Relaxed crystal structures

TaSbO4 (Pnna), relaxed in HSE06:
{"group": "Pnna", "cell": {"a": 5.557, "b": 11.879, "c": 4.977}, "sites": [["Ta", "4d", 0.1225, 0.25, 0.25], ["Sb", "4c", 0.25, 0, 0.6926], ["O", "8e", 0.0806, 0.0944, 0.4152], ["O", "8e", 0.1526, 0.7001, 0.5074]]}

YTaO4 (C2/c), relaxed in HSE06:
{"group": "C2/c", "cell": {"a": 6.967, "b": 10.959, "c": 5.049, "beta": 130.47}, "sites": [["Y", "4e", 0, 0.1322, 0.25], ["Ta", "4e", 0, 0.6006, 0.25], ["O", "8f", 0.1567, 0.2911, 0.66], ["O", "8f", 0.2417, 0.4687, 0.2134]]}

TaBO4 (I41/amd), relaxed in HSE06:
{"group": "I4_1/amd", "origin": 2, "cell": {"a": 6.22, "c": 5.459}, "sites": [["Ta", "4a", 0, 0.75, 0.125], ["B", "4b", 0, 0.25, 0.375], ["O", "16h", 0, 0.072, 0.1991]]}

BiTaO4 (Pnna), relaxed in HSE06:
{"group": "Pnna", "cell": {"a": 5.658, "b": 11.809, "c": 4.989}, "sites": [["Bi", "4c", 0.25, 0, 0.2162], ["Ta", "4d", 0.6339, 0.25, 0.25], ["O", "8e", 0.0842, 0.0974, 0.911], ["O", "8e", 0.147, 0.6971, 0.0065]]}

NdTaO4 (C2/c), relaxed in HSE06:
{"group": "C2/c", "cell": {"a": 7.155, "b": 11.293, "c": 5.125, "beta": 129.87}, "sites": [["Nd", "4e", 0, 0.1321, 0.25], ["Ta", "4e", 0, 0.5985, 0.25], ["O", "8f", 0.1494, 0.2948, 0.6598], ["O", "8f", 0.2351, 0.4685, 0.2004]]}

MgTa2O6 (P42/mnm), relaxed in HSE06:
{"group": "P4_2/mnm", "cell": {"a": 4.723, "c": 9.185}, "sites": [["Mg", "2a", 0, 0, 0], ["Ta", "4e", 0, 0, 0.3321], ["O", "4f", 0.3117, 0.3117, 0], ["O", "8j", 0.2975, 0.2975, 0.3238]]}

RbTaO3 (C2/m), relaxed in HSE06:
{"group": "C2/m", "cell": {"a": 9.61, "b": 8.512, "c": 8.212, "beta": 94.71}, "sites": [["Rb", "4g", 0, 0.2355, 0], ["Rb", "4i", 0.3361, 0, 0.26], ["Ta", "4h", 0, 0.19, 0.5], ["Ta", "4i", 0.259, 0, 0.694], ["O", "4i", 0.123, 0, 0.4498], ["O", "4i", 0.3288, 0, 0.9053], ["O", "8j", 0.1141, 0.34, 0.3988], ["O", "8j", 0.1183, 0.1672, 0.7096]]}

RbTaO3 (R-3), relaxed in HSE06:
{"group": "R-3", "cell": {"a": 5.473, "c": 19.04}, "sites": [["Rb", "6c", 0, 0, 0.3647], ["Ta", "6c", 0, 0, 0.1606], ["O", "18f", 0.3289, 0.0964, 0.2274]]}
